Relaxed structures from a DFT study of Si substituting for Ni at the coincidence interface of NiAl(110) with Ta-terminated WC-type TaN(0001)

They can include metastable forms and reference structures, such as a clean host or a free molecule. Learned potentials proposed many of the starting structures, and made any amorphous part.

A periodic cell (Al78N60Ni77SiTa80), relaxed in r2SCAN with the first 66 atoms held:
296
Lattice="-8.5906 8.0993 0 -5.7271 -12.149 0 -0.0582 0.4346 23.472" pbc="T T T"
Ni -6.718 -8.091 0.208
Ni -8.602 -3.862 0.227
Ni -9.191 -7.837 0.317
Ni -6.102 -4.305 0.259
Ni -3.56 -4.176 0.258
Ni -12.082 -3.805 0.308
Ni -11.728 -0.152 0.332
Ni -0.564 -0.095 0.284
Ni -8.913 0.208 0.302
Ni -9.167 4.173 0.252
Ni -5.968 4.305 0.345
Al -4.942 -9.923 0.364
Al -4.818 -6.424 0.356
Al -10.448 -5.653 0.384
Al -2.179 -2.166 0.442
Al -10.343 -2.115 0.378
Al -7.555 -1.764 0.414
Al -1.997 1.885 0.4
Al -10.459 2.085 0.374
Al -7.443 2.376 0.408
Al -7.668 6.096 0.378
Al -4.993 -2.033 0.492
Ni -3.462 -0.178 0.512
Ni -6.156 0.343 0.475
Al -4.598 2.141 0.517
Al -7.687 -6.005 0.758
N -4.347 -6.405 20.047
N -5.057 -9.253 20.054
N -7.192 -7.238 20.104
N -9.377 -5.212 20.108
N -6.496 -4.389 20.088
N -3.619 -3.574 20.053
N -11.529 -3.186 20.069
N -8.662 -2.391 20.101
N -5.774 -1.571 20.094
N -2.891 -0.736 20.09
N -10.801 -0.348 20.075
N -7.946 0.446 20.101
N -5.075 1.257 20.11
N -2.199 2.089 20.079
N -10.095 2.502 20.054
N -7.24 3.281 20.074
N -4.354 4.089 20.077
N -9.35 5.323 20.077
N -6.504 6.116 20.08
N -8.64 8.171 20.066
Ta -6.258 -10.439 21.516
Ta -8.389 -8.433 21.543
Ta -5.473 -7.631 21.539
Ta -10.57 -6.49 21.504
Ta -4.807 -4.744 21.475
Ta -12.706 -4.4 21.525
Ta -6.971 -2.798 21.55
Ta -4.045 -1.955 21.532
Ta -12.017 -1.556 21.528
Ta -1.183 -1.141 21.531
Ta -9.159 -0.771 21.541
Ta -11.3 1.288 21.519
Ta -8.502 2.066 21.524
Ta -5.632 2.887 21.543
Ta -10.563 4.123 21.522
Ta -7.689 4.861 21.549
Ta -7.681 -5.612 21.599
Ta -9.924 -3.611 21.555
Ta -6.274 0.002 21.598
Ta -3.388 0.92 21.597
Ni -3.382 -6.099 2.344
Ni -11.928 -1.967 2.338
Ni -6.304 -10.107 2.406
Al -4.82 -8.113 2.39
Ni -11.886 -5.939 2.376
Al -13.405 -3.986 2.358
Al -4.81 -4.048 2.413
Al -1.971 -4.036 2.373
Al -10.448 -3.919 2.402
Ni -8.965 -1.921 2.43
Al -1.958 -0.008 2.424
Al -10.435 0.06 2.37
Al -7.605 0.137 2.447
Ni -9.018 2.129 2.369
Al -7.605 4.184 2.373
Al -4.755 4.157 2.449
Ni -9.122 6.118 2.382
Al -7.704 -8.068 2.469
Ni -6.167 -6.067 2.538
Al -7.589 -3.963 2.468
Ni -3.462 -2.007 2.51
Ni -6.229 -1.929 2.538
Al -4.81 0.072 2.515
Ni -6.151 2.149 2.485
Ni -3.342 2.05 2.522
Ni -9.137 -5.985 2.576
Ni -3.37 -3.955 4.431
Ni -11.938 -3.935 4.39
Al -13.377 -1.954 4.386
Al -1.924 -1.965 4.442
Al -10.484 -1.949 4.408
Ni -0.497 0.049 4.409
Ni -11.911 0.055 4.375
Ni -9.049 0.083 4.449
Al -10.5 2.102 4.385
Ni -9.066 4.136 4.371
Ni -6.192 4.118 4.435
Al -7.627 6.155 4.4
Al -7.657 -10.06 4.473
Ni -9.107 -8.013 4.516
Ni -6.229 -8.03 4.452
Al -10.541 -5.981 4.517
Al -7.659 -6.008 4.514
Al -4.747 -6.021 4.462
Ni -9.062 -3.981 4.478
Ni -6.218 -4.015 4.489
Al -7.643 -1.955 4.519
Al -4.823 -1.954 4.531
Ni -6.228 0.088 4.537
Ni -3.372 0.052 4.505
Al -7.635 2.119 4.457
Al -4.782 2.1 4.522
Ni -6.216 -10.025 6.411
Al -4.759 -8.017 6.414
Ni -3.324 -5.955 6.44
Al -13.382 -3.963 6.398
Ni -11.932 -1.949 6.415
Al -10.499 0.078 6.416
Al -1.916 0.091 6.45
Ni -9.08 2.118 6.435
Al -10.498 4.147 6.428
Al -7.609 4.122 6.425
Ni -9.045 6.152 6.433
Al -7.649 -8.004 6.506
Ni -11.965 -5.974 6.512
Ni -6.21 -6.007 6.494
Al -10.517 -3.984 6.475
Al -7.651 -3.973 6.541
Al -4.803 -3.949 6.473
Ni -9.092 -1.962 6.5
Ni -3.343 -1.926 6.477
Al -7.669 0.073 6.538
Ni -6.211 2.077 6.537
Ni -3.347 2.12 6.511
Ni -9.097 -6.001 6.57
Ni -6.242 -1.931 6.574
Al -4.788 0.086 6.557
Al -4.801 4.128 6.55
Al -4.726 -5.977 8.429
Ni -12.041 -3.987 8.426
Ni -3.404 -3.923 8.434
Al -13.405 -1.932 8.413
Ni -11.9 -0.019 8.383
Ni -0.494 0.127 8.396
Al -10.525 2.087 8.432
Ni -9.003 4.11 8.362
Al -7.618 -9.967 8.502
Ni -6.15 -7.936 8.475
Al -10.523 -2.03 8.492
Al -4.746 -1.864 8.54
Al -1.856 -1.886 8.458
Ni -9.183 0.043 8.531
Ni -3.257 0.121 8.527
Al -7.693 2.046 8.515
Al -7.666 6.122 8.528
Ni -9.036 -7.972 8.586
Al -10.578 -6.04 8.568
Al -7.612 -5.927 8.569
Ni -9.117 -4.002 8.566
Ni -6.156 -3.917 8.57
Al -7.696 -1.956 8.585
Ni -6.259 0.08 8.625
Al -4.733 2.099 8.576
Ni -6.264 4.046 8.588
Al -10.425 4.258 10.17
Al -4.61 -8.034 10.419
Al -13.576 -3.966 10.433
Ni -12.027 -2.147 10.403
Ni -6.196 -9.769 10.467
Al -10.783 -4.151 10.493
Al -1.844 0.275 10.537
Al -7.452 -7.695 10.558
Ni -5.823 -5.842 10.561
Al -7.661 -4.04 10.578
Al -4.831 -3.485 10.615
Al -10.593 -0.148 10.552
Al -4.654 -0.061 10.574
Al -7.873 0.28 10.591
Ni -6.047 1.913 10.607
Al -7.71 3.733 10.585
Al -4.758 4.126 10.577
Ni -9.229 -5.927 10.701
Ni -9.155 -2.109 10.669
Ni -2.91 -1.82 10.715
Ni -6.445 -1.701 10.673
Ni -3.21 2.253 10.652
Ni -8.929 5.956 10.717
Ni -6.411 5.984 10.69
Si -3.485 -5.658 10.841
Ni -9.749 2.088 10.786
Ta -6.282 -10.522 12.827
Ta -11.975 -1.519 12.824
Ta -10.555 4.108 12.823
Ta -8.489 -8.461 12.902
Ta -5.63 -7.651 12.885
Ta -10.553 -6.408 12.902
Ta -7.668 -5.667 12.879
Ta -4.859 -4.859 12.946
Ta -12.635 -4.396 12.879
Ta -9.765 -3.576 12.893
Ta -6.973 -2.777 12.912
Ta -4.191 -1.973 12.886
Ta -1.251 -1.179 12.887
Ta -9.112 -0.729 12.912
Ta -6.288 0.075 12.898
Ta -3.429 0.859 12.89
Ta -11.253 1.248 12.938
Ta -8.345 2.092 12.887
Ta -5.572 2.91 12.905
Ta -7.668 4.975 12.948
N -5.073 -9.273 14.32
N -9.342 -5.211 14.348
N -3.647 -3.589 14.325
N -11.48 -3.171 14.33
N -2.935 -0.766 14.334
N -2.22 2.066 14.334
N -10.058 2.482 14.332
N -9.366 5.325 14.335
N -8.641 8.147 14.328
N -7.233 -7.252 14.359
N -4.352 -6.441 14.364
N -6.508 -4.411 14.367
N -8.634 -2.362 14.362
N -5.801 -1.562 14.364
N -10.784 -0.358 14.361
N -7.918 0.467 14.372
N -5.071 1.275 14.356
N -7.21 3.315 14.376
N -4.362 4.118 14.371
N -6.481 6.141 14.366
Ta -6.26 -10.478 15.749
Ta -10.556 4.107 15.747
Ta -8.411 -8.455 15.777
Ta -5.548 -7.65 15.766
Ta -10.552 -6.417 15.784
Ta -7.693 -5.617 15.781
Ta -4.83 -4.808 15.78
Ta -12.699 -4.39 15.761
Ta -9.834 -3.584 15.773
Ta -6.976 -2.78 15.788
Ta -4.115 -1.969 15.769
Ta -11.986 -1.566 15.751
Ta -1.253 -1.157 15.762
Ta -9.12 -0.75 15.784
Ta -6.26 0.06 15.786
Ta -3.4 0.863 15.774
Ta -11.27 1.271 15.777
Ta -8.407 2.088 15.777
Ta -5.545 2.894 15.786
Ta -7.693 4.922 15.785
N -5.066 -9.262 17.199
N -7.217 -7.235 17.221
N -4.353 -6.428 17.207
N -9.357 -5.209 17.224
N -6.505 -4.403 17.224
N -3.631 -3.583 17.204
N -11.508 -3.182 17.206
N -8.646 -2.375 17.226
N -5.782 -1.563 17.226
N -2.919 -0.75 17.215
N -10.794 -0.352 17.213
N -7.928 0.459 17.226
N -5.065 1.268 17.229
N -2.203 2.077 17.212
N -10.078 2.491 17.205
N -7.215 3.293 17.224
N -4.352 4.1 17.224
N -9.366 5.323 17.206
N -6.498 6.134 17.216
N -8.645 8.158 17.2
Ta -6.259 -10.468 18.642
Ta -5.545 -7.632 18.649
Ta -4.83 -4.796 18.641
Ta -12.704 -4.399 18.648
Ta -11.988 -1.562 18.645
Ta -11.273 1.276 18.646
Ta -10.554 4.116 18.639
Ta -8.408 -8.449 18.663
Ta -10.556 -6.428 18.659
Ta -7.693 -5.615 18.683
Ta -9.842 -3.593 18.665
Ta -6.981 -2.778 18.671
Ta -4.109 -1.958 18.659
Ta -1.246 -1.15 18.652
Ta -9.127 -0.759 18.666
Ta -6.26 0.052 18.681
Ta -3.396 0.868 18.674
Ta -8.413 2.076 18.658
Ta -5.547 2.88 18.67
Ta -7.695 4.916 18.659

A periodic cell (Al78N60Ni77SiTa80), relaxed in r2SCAN with the first 66 atoms held:
296
Lattice="-8.5906 8.0993 0 -5.7271 -12.149 0 -0.0582 0.4346 23.472" pbc="T T T"
Ni -6.718 -8.091 0.208
Ni -8.602 -3.862 0.227
Ni -9.191 -7.837 0.317
Ni -6.102 -4.305 0.259
Ni -3.56 -4.176 0.258
Ni -12.082 -3.805 0.308
Ni -11.728 -0.152 0.332
Ni -0.564 -0.095 0.284
Ni -8.913 0.208 0.302
Ni -9.167 4.173 0.252
Ni -5.968 4.305 0.345
Al -4.942 -9.923 0.364
Al -4.818 -6.424 0.356
Al -10.448 -5.653 0.384
Al -2.179 -2.166 0.442
Al -10.343 -2.115 0.378
Al -7.555 -1.764 0.414
Al -1.997 1.885 0.4
Al -10.459 2.085 0.374
Al -7.443 2.376 0.408
Al -7.668 6.096 0.378
Al -4.993 -2.033 0.492
Ni -3.462 -0.178 0.512
Ni -6.156 0.343 0.475
Al -4.598 2.141 0.517
Al -7.687 -6.005 0.758
N -4.347 -6.405 20.047
N -5.057 -9.253 20.054
N -7.192 -7.238 20.104
N -9.377 -5.212 20.108
N -6.496 -4.389 20.088
N -3.619 -3.574 20.053
N -11.529 -3.186 20.069
N -8.662 -2.391 20.101
N -5.774 -1.571 20.094
N -2.891 -0.736 20.09
N -10.801 -0.348 20.075
N -7.946 0.446 20.101
N -5.075 1.257 20.11
N -2.199 2.089 20.079
N -10.095 2.502 20.054
N -7.24 3.281 20.074
N -4.354 4.089 20.077
N -9.35 5.323 20.077
N -6.504 6.116 20.08
N -8.64 8.171 20.066
Ta -6.258 -10.439 21.516
Ta -8.389 -8.433 21.543
Ta -5.473 -7.631 21.539
Ta -10.57 -6.49 21.504
Ta -4.807 -4.744 21.475
Ta -12.706 -4.4 21.525
Ta -6.971 -2.798 21.55
Ta -4.045 -1.955 21.532
Ta -12.017 -1.556 21.528
Ta -1.183 -1.141 21.531
Ta -9.159 -0.771 21.541
Ta -11.3 1.288 21.519
Ta -8.502 2.066 21.524
Ta -5.632 2.887 21.543
Ta -10.563 4.123 21.522
Ta -7.689 4.861 21.549
Ta -7.681 -5.612 21.599
Ta -9.924 -3.611 21.555
Ta -6.274 0.002 21.598
Ta -3.388 0.92 21.597
Ni -3.383 -6.093 2.345
Ni -11.928 -1.963 2.341
Ni -6.304 -10.102 2.406
Al -4.819 -8.108 2.393
Ni -11.885 -5.933 2.374
Al -13.406 -3.98 2.356
Al -4.812 -4.04 2.409
Al -1.969 -4.031 2.371
Al -10.445 -3.914 2.404
Ni -8.966 -1.916 2.429
Al -1.957 -0.001 2.422
Al -10.436 0.065 2.373
Al -7.607 0.144 2.448
Ni -9.019 2.134 2.374
Al -7.604 4.189 2.374
Ni -9.122 6.124 2.378
Al -7.7 -8.059 2.473
Ni -6.169 -6.062 2.539
Al -7.589 -3.955 2.468
Ni -3.461 -2 2.508
Ni -6.228 -1.915 2.54
Al -4.805 0.081 2.513
Ni -3.337 2.064 2.524
Ni -6.149 2.154 2.487
Al -4.753 4.164 2.451
Ni -9.133 -5.98 2.577
Al -4.788 -10.038 4.391
Ni -11.939 -3.924 4.381
Ni -3.372 -3.943 4.416
Al -1.922 -1.952 4.441
Al -10.484 -1.934 4.412
Ni -11.913 0.073 4.388
Ni -0.497 0.063 4.406
Al -10.495 2.114 4.387
Ni -9.064 4.148 4.368
Ni -6.193 4.132 4.438
Al -7.629 6.168 4.399
Al -7.651 -10.044 4.479
Ni -9.1 -8.002 4.521
Ni -6.226 -8.013 4.462
Al -10.539 -5.967 4.517
Al -7.656 -5.991 4.523
Al -4.753 -6.006 4.46
Ni -9.061 -3.965 4.484
Ni -6.216 -4.002 4.485
Al -7.64 -1.941 4.521
Al -4.818 -1.939 4.532
Ni -9.051 0.098 4.455
Ni -6.221 0.105 4.529
Ni -3.364 0.065 4.5
Al -7.637 2.132 4.464
Al -4.775 2.115 4.521
Ni -6.212 -9.986 6.429
Al -4.753 -7.984 6.431
Ni -3.328 -5.937 6.413
Al -13.384 -3.936 6.394
Ni -11.936 -1.923 6.416
Al -10.503 0.096 6.428
Al -1.912 0.116 6.45
Al -7.612 4.141 6.43
Al -10.486 4.165 6.408
Ni -9.044 6.167 6.437
Al -7.647 -7.976 6.516
Ni -6.203 -5.978 6.518
Ni -11.969 -5.948 6.507
Al -10.52 -3.96 6.473
Al -7.649 -3.951 6.543
Al -4.809 -3.932 6.461
Ni -9.089 -1.933 6.51
Ni -3.34 -1.914 6.487
Al -7.656 0.089 6.523
Ni -9.081 2.13 6.466
Ni -6.204 2.098 6.527
Ni -3.342 2.145 6.517
Al -4.803 4.152 6.548
Ni -9.099 -5.978 6.575
Ni -6.229 -1.907 6.576
Al -4.776 0.104 6.554
Al -4.803 -9.982 8.424
Ni -12.047 -3.957 8.42
Ni -3.373 -3.926 8.353
Ni -11.894 0.058 8.423
Ni -0.486 0.175 8.394
Al -10.526 2.115 8.44
Ni -9.013 4.15 8.386
Al -7.603 -9.921 8.523
Ni -6.138 -7.906 8.482
Al -4.724 -5.927 8.481
Al -10.536 -2.003 8.49
Al -1.859 -1.835 8.461
Ni -9.147 0.023 8.51
Ni -3.25 0.177 8.527
Al -7.679 2.061 8.504
Al -7.667 6.154 8.523
Ni -9.049 -7.946 8.583
Al -10.585 -6.013 8.568
Al -7.619 -5.905 8.577
Ni -9.13 -3.977 8.566
Ni -6.157 -3.892 8.579
Al -7.676 -1.956 8.584
Al -4.719 -1.852 8.559
Ni -6.25 0.095 8.611
Al -4.738 2.128 8.574
Ni -6.267 4.068 8.583
Al -1.969 -3.749 10.162
Al -13.578 -3.963 10.435
Ni -12.051 -2.13 10.41
Ni -6.132 -9.702 10.508
Al -4.579 -7.891 10.461
Al -10.783 -4.118 10.486
Al -10.6 -0.174 10.54
Al -1.825 0.344 10.539
Al -7.471 -7.691 10.557
Ni -5.929 -5.8 10.598
Ni -3.368 -5.716 10.562
Al -7.667 -4.022 10.577
Al -4.701 -3.607 10.564
Ni -6.327 -1.776 10.638
Al -4.666 -0.004 10.566
Al -7.812 0.172 10.576
Ni -6.091 1.939 10.592
Ni -3.225 2.28 10.643
Al -7.682 3.807 10.565
Al -4.762 4.151 10.576
Ni -9.237 -5.904 10.701
Ni -9.136 -2.091 10.658
Ni -8.941 5.949 10.708
Ni -6.412 6.018 10.694
Ni -2.917 -1.698 10.757
Si -9.766 2.179 10.944
Ta -6.276 -10.525 12.841
Ta -11.985 -1.528 12.829
Ta -10.549 4.094 12.82
Ta -8.496 -8.466 12.907
Ta -5.647 -7.657 12.889
Ta -10.556 -6.407 12.903
Ta -7.683 -5.67 12.88
Ta -4.845 -4.884 12.916
Ta -12.638 -4.396 12.883
Ta -9.771 -3.574 12.895
Ta -6.976 -2.777 12.9
Ta -4.193 -1.994 12.874
Ta -1.247 -1.174 12.884
Ta -9.127 -0.729 12.925
Ta -6.28 0.057 12.896
Ta -3.423 0.844 12.889
Ta -11.268 1.259 12.914
Ta -8.313 2.091 12.907
Ta -5.559 2.907 12.899
Ta -7.671 4.976 12.957
N -5.076 -9.277 14.322
N -6.505 -4.416 14.347
N -3.651 -3.597 14.316
N -11.483 -3.171 14.335
N -2.933 -0.772 14.331
N -2.22 2.063 14.336
N -10.067 2.479 14.339
N -9.361 5.326 14.342
N -8.641 8.145 14.335
N -7.24 -7.251 14.362
N -4.36 -6.448 14.357
N -9.345 -5.21 14.351
N -8.639 -2.36 14.357
N -5.798 -1.567 14.359
N -10.788 -0.354 14.361
N -7.918 0.457 14.377
N -5.067 1.268 14.352
N -7.203 3.317 14.382
N -4.364 4.114 14.373
N -6.482 6.142 14.368
Ta -10.557 4.105 15.748
Ta -6.262 -10.48 15.753
Ta -8.413 -8.457 15.779
Ta -5.549 -7.651 15.765
Ta -10.553 -6.419 15.785
Ta -7.694 -5.617 15.779
Ta -4.831 -4.81 15.767
Ta -12.7 -4.391 15.764
Ta -9.836 -3.585 15.774
Ta -6.976 -2.783 15.78
Ta -4.115 -1.975 15.764
Ta -11.988 -1.566 15.753
Ta -1.253 -1.16 15.762
Ta -9.122 -0.752 15.787
Ta -6.259 0.055 15.785
Ta -3.4 0.859 15.773
Ta -11.272 1.269 15.772
Ta -8.407 2.085 15.783
Ta -5.544 2.89 15.786
Ta -7.693 4.92 15.789
N -5.067 -9.262 17.2
N -7.218 -7.235 17.221
N -4.354 -6.429 17.204
N -9.358 -5.21 17.224
N -6.505 -4.404 17.219
N -3.633 -3.586 17.2
N -11.508 -3.183 17.209
N -8.645 -2.377 17.225
N -5.782 -1.566 17.222
N -2.92 -0.753 17.213
N -10.795 -0.353 17.213
N -7.928 0.457 17.228
N -5.065 1.265 17.228
N -2.205 2.075 17.213
N -10.08 2.489 17.205
N -7.215 3.291 17.226
N -4.353 4.098 17.225
N -9.366 5.322 17.209
N -6.498 6.133 17.218
N -8.645 8.156 17.202
Ta -6.259 -10.468 18.644
Ta -5.545 -7.632 18.649
Ta -4.83 -4.797 18.637
Ta -12.704 -4.399 18.649
Ta -11.989 -1.562 18.646
Ta -11.274 1.275 18.645
Ta -10.555 4.114 18.639
Ta -8.408 -8.449 18.663
Ta -10.556 -6.429 18.659
Ta -7.693 -5.615 18.682
Ta -9.842 -3.593 18.666
Ta -6.98 -2.78 18.669
Ta -4.109 -1.959 18.656
Ta -1.246 -1.151 18.653
Ta -9.127 -0.76 18.666
Ta -6.26 0.05 18.68
Ta -3.396 0.867 18.673
Ta -8.413 2.075 18.659
Ta -5.547 2.879 18.67
Ta -7.695 4.915 18.66

A periodic cell (Al78N60Ni77SiTa80), relaxed in r2SCAN with the first 66 atoms held:
296
Lattice="-8.5906 8.0993 0 -5.7271 -12.149 0 -0.0582 0.4346 23.472" pbc="T T T"
Ni -6.718 -8.091 0.208
Ni -8.602 -3.862 0.227
Ni -9.191 -7.837 0.317
Ni -6.102 -4.305 0.259
Ni -3.56 -4.176 0.258
Ni -12.082 -3.805 0.308
Ni -11.728 -0.152 0.332
Ni -0.564 -0.095 0.284
Ni -8.913 0.208 0.302
Ni -9.167 4.173 0.252
Ni -5.968 4.305 0.345
Al -4.942 -9.923 0.364
Al -4.818 -6.424 0.356
Al -10.448 -5.653 0.384
Al -2.179 -2.166 0.442
Al -10.343 -2.115 0.378
Al -7.555 -1.764 0.414
Al -1.997 1.885 0.4
Al -10.459 2.085 0.374
Al -7.443 2.376 0.408
Al -7.668 6.096 0.378
Al -4.993 -2.033 0.492
Ni -3.462 -0.178 0.512
Ni -6.156 0.343 0.475
Al -4.598 2.141 0.517
Al -7.687 -6.005 0.758
N -4.347 -6.405 20.047
N -5.057 -9.253 20.054
N -7.192 -7.238 20.104
N -9.377 -5.212 20.108
N -6.496 -4.389 20.088
N -3.619 -3.574 20.053
N -11.529 -3.186 20.069
N -8.662 -2.391 20.101
N -5.774 -1.571 20.094
N -2.891 -0.736 20.09
N -10.801 -0.348 20.075
N -7.946 0.446 20.101
N -5.075 1.257 20.11
N -2.199 2.089 20.079
N -10.095 2.502 20.054
N -7.24 3.281 20.074
N -4.354 4.089 20.077
N -9.35 5.323 20.077
N -6.504 6.116 20.08
N -8.64 8.171 20.066
Ta -6.258 -10.439 21.516
Ta -8.389 -8.433 21.543
Ta -5.473 -7.631 21.539
Ta -10.57 -6.49 21.504
Ta -4.807 -4.744 21.475
Ta -12.706 -4.4 21.525
Ta -6.971 -2.798 21.55
Ta -4.045 -1.955 21.532
Ta -12.017 -1.556 21.528
Ta -1.183 -1.141 21.531
Ta -9.159 -0.771 21.541
Ta -11.3 1.288 21.519
Ta -8.502 2.066 21.524
Ta -5.632 2.887 21.543
Ta -10.563 4.123 21.522
Ta -7.689 4.861 21.549
Ta -7.681 -5.612 21.599
Ta -9.924 -3.611 21.555
Ta -6.274 0.002 21.598
Ta -3.388 0.92 21.597
Ni -3.372 -6.098 2.345
Ni -11.921 -1.97 2.338
Ni -6.299 -10.109 2.409
Al -4.807 -8.115 2.392
Ni -11.88 -5.935 2.374
Al -13.404 -3.987 2.355
Al -4.8 -4.047 2.409
Al -1.962 -4.037 2.373
Al -10.434 -3.92 2.394
Ni -8.955 -1.924 2.427
Al -1.953 -0.006 2.427
Al -10.427 0.058 2.371
Ni -9.014 2.128 2.376
Al -7.598 4.184 2.378
Ni -9.121 6.116 2.379
Al -7.689 -8.066 2.473
Ni -6.153 -6.067 2.53
Al -7.572 -3.959 2.459
Ni -3.456 -2.007 2.508
Ni -6.215 -1.918 2.54
Al -7.598 0.138 2.451
Al -4.797 0.079 2.52
Ni -3.33 2.061 2.525
Ni -6.145 2.151 2.495
Al -4.75 4.158 2.455
Ni -9.125 -5.986 2.577
Ni -3.359 -3.961 4.423
Ni -11.925 -3.948 4.367
Al -13.363 -1.96 4.387
Al -10.465 -1.953 4.404
Al -1.92 -1.965 4.441
Ni -11.894 0.042 4.384
Ni -0.486 0.05 4.413
Al -10.491 2.099 4.394
Ni -9.059 4.134 4.378
Al -7.62 6.151 4.397
Al -7.635 -10.059 4.489
Ni -9.084 -8.015 4.516
Ni -6.205 -8.033 4.455
Al -10.525 -5.988 4.509
Al -7.628 -6.01 4.51
Al -4.734 -6.026 4.459
Ni -9.038 -3.985 4.461
Ni -6.197 -4.012 4.479
Al -7.626 -1.951 4.517
Al -4.805 -1.949 4.537
Ni -9.041 0.089 4.452
Ni -6.211 0.1 4.546
Ni -3.353 0.056 4.515
Al -7.632 2.119 4.468
Al -4.76 2.1 4.529
Ni -6.185 4.114 4.458
Ni -6.167 -10.019 6.441
Al -4.721 -8.015 6.42
Ni -3.321 -5.957 6.439
Al -13.356 -3.966 6.391
Al -10.483 -3.989 6.444
Ni -11.901 -1.966 6.408
Al -10.486 0.08 6.431
Al -10.478 4.138 6.427
Ni -9.042 6.15 6.419
Al -7.616 -8.014 6.508
Ni -11.939 -5.985 6.502
Ni -9.058 -6.013 6.535
Ni -6.177 -6.01 6.511
Al -7.632 -3.977 6.532
Al -4.794 -3.953 6.464
Ni -9.071 -1.965 6.495
Ni -3.324 -1.943 6.501
Al -7.654 0.069 6.538
Al -1.893 0.093 6.463
Ni -9.078 2.116 6.463
Ni -6.196 2.064 6.537
Ni -3.324 2.126 6.535
Al -7.601 4.113 6.452
Al -4.79 4.115 6.549
Ni -6.225 -1.93 6.575
Al -4.758 0.078 6.567
Ni -11.957 -3.977 8.391
Ni -3.379 -3.915 8.387
Al -13.307 -1.927 8.438
Ni -11.883 0.071 8.424
Ni -0.443 0.123 8.403
Ni -8.993 4.107 8.401
Al -7.562 -9.978 8.521
Ni -6.085 -7.977 8.458
Al -10.529 -6.067 8.527
Al -4.73 -5.944 8.498
Al -10.495 -2.002 8.486
Al -1.829 -1.907 8.479
Ni -9.151 0.047 8.527
Ni -3.214 0.117 8.548
Al -7.68 2.039 8.517
Al -10.534 2.097 8.476
Al -7.654 6.138 8.459
Ni -9.039 -8.004 8.559
Al -7.581 -5.959 8.551
Ni -9.121 -4.026 8.553
Ni -6.158 -3.908 8.561
Al -7.677 -1.952 8.583
Al -4.727 -1.866 8.562
Ni -6.233 0.088 8.621
Al -4.707 2.082 8.578
Ni -6.251 4.028 8.65
Al -10.519 4.15 10.196
Al -13.532 -3.922 10.41
Ni -6.056 -9.787 10.479
Al -4.567 -7.946 10.463
Al -7.405 -7.825 10.529
Al -10.682 -4.251 10.478
Ni -11.889 -2.235 10.464
Al -10.582 -0.137 10.545
Ni -8.961 -5.983 10.631
Ni -6.036 -5.824 10.588
Ni -3.507 -5.747 10.634
Al -7.641 -3.982 10.564
Al -4.736 -3.605 10.571
Al -4.637 -0.059 10.577
Al -7.826 0.246 10.591
Al -1.801 0.248 10.55
Ni -6.015 1.936 10.606
Al -7.799 3.622 10.631
Al -4.648 4.116 10.579
Ni -9.129 -2.089 10.663
Ni -2.902 -1.835 10.705
Ni -6.371 -1.744 10.654
Ni -3.159 2.218 10.659
Ni -8.924 5.905 10.666
Ni -9.659 2.025 10.795
Si -6.604 5.914 10.87
Ta -6.301 -10.524 12.833
Ta -12.01 -1.502 12.828
Ta -10.567 4.101 12.828
Ta -8.501 -8.45 12.906
Ta -5.634 -7.642 12.892
Ta -10.569 -6.398 12.873
Ta -7.691 -5.656 12.882
Ta -4.858 -4.867 12.924
Ta -12.659 -4.388 12.877
Ta -9.799 -3.551 12.89
Ta -6.987 -2.771 12.907
Ta -4.196 -1.989 12.871
Ta -1.26 -1.197 12.899
Ta -9.125 -0.719 12.906
Ta -6.28 0.068 12.898
Ta -3.427 0.855 12.891
Ta -11.268 1.278 12.879
Ta -8.345 2.071 12.909
Ta -5.581 2.918 12.907
Ta -7.705 4.931 12.996
N -5.089 -9.27 14.322
N -9.355 -5.2 14.339
N -3.661 -3.594 14.32
N -11.499 -3.163 14.325
N -2.94 -0.769 14.331
N -10.803 -0.344 14.343
N -2.229 2.072 14.335
N -10.068 2.474 14.324
N -8.655 8.145 14.331
N -7.246 -7.244 14.36
N -4.366 -6.439 14.352
N -6.512 -4.408 14.354
N -8.649 -2.358 14.356
N -5.804 -1.564 14.36
N -7.922 0.46 14.378
N -5.074 1.279 14.352
N -7.213 3.3 14.399
N -4.372 4.124 14.366
N -9.38 5.323 14.358
N -6.495 6.14 14.371
Ta -11.996 -1.562 15.749
Ta -10.566 4.104 15.748
Ta -6.269 -10.477 15.751
Ta -8.419 -8.45 15.777
Ta -5.557 -7.646 15.764
Ta -10.56 -6.414 15.778
Ta -7.703 -5.613 15.778
Ta -4.838 -4.807 15.769
Ta -12.708 -4.389 15.765
Ta -9.845 -3.582 15.769
Ta -6.984 -2.779 15.782
Ta -4.121 -1.971 15.764
Ta -1.261 -1.157 15.768
Ta -9.13 -0.751 15.78
Ta -6.265 0.058 15.785
Ta -3.405 0.864 15.774
Ta -11.279 1.27 15.761
Ta -8.414 2.083 15.785
Ta -5.549 2.894 15.79
Ta -7.699 4.92 15.802
N -5.072 -9.26 17.199
N -7.223 -7.232 17.22
N -4.358 -6.427 17.202
N -9.364 -5.207 17.222
N -6.511 -4.402 17.22
N -3.637 -3.584 17.201
N -11.514 -3.181 17.206
N -8.652 -2.375 17.222
N -5.787 -1.564 17.223
N -2.924 -0.75 17.214
N -10.8 -0.35 17.207
N -7.933 0.456 17.227
N -5.069 1.267 17.229
N -2.209 2.079 17.212
N -10.086 2.488 17.203
N -7.219 3.291 17.231
N -4.357 4.103 17.223
N -9.372 5.322 17.212
N -6.501 6.135 17.219
N -8.649 8.159 17.203
Ta -6.262 -10.467 18.643
Ta -5.547 -7.631 18.648
Ta -4.833 -4.797 18.638
Ta -12.706 -4.398 18.649
Ta -11.991 -1.561 18.644
Ta -11.277 1.275 18.642
Ta -10.558 4.114 18.64
Ta -8.41 -8.448 18.663
Ta -10.558 -6.427 18.658
Ta -7.696 -5.613 18.681
Ta -9.845 -3.592 18.664
Ta -6.983 -2.778 18.669
Ta -4.112 -1.958 18.657
Ta -1.249 -1.15 18.655
Ta -9.13 -0.759 18.664
Ta -6.263 0.051 18.68
Ta -3.398 0.868 18.674
Ta -8.416 2.075 18.66
Ta -5.549 2.88 18.671
Ta -7.697 4.915 18.663
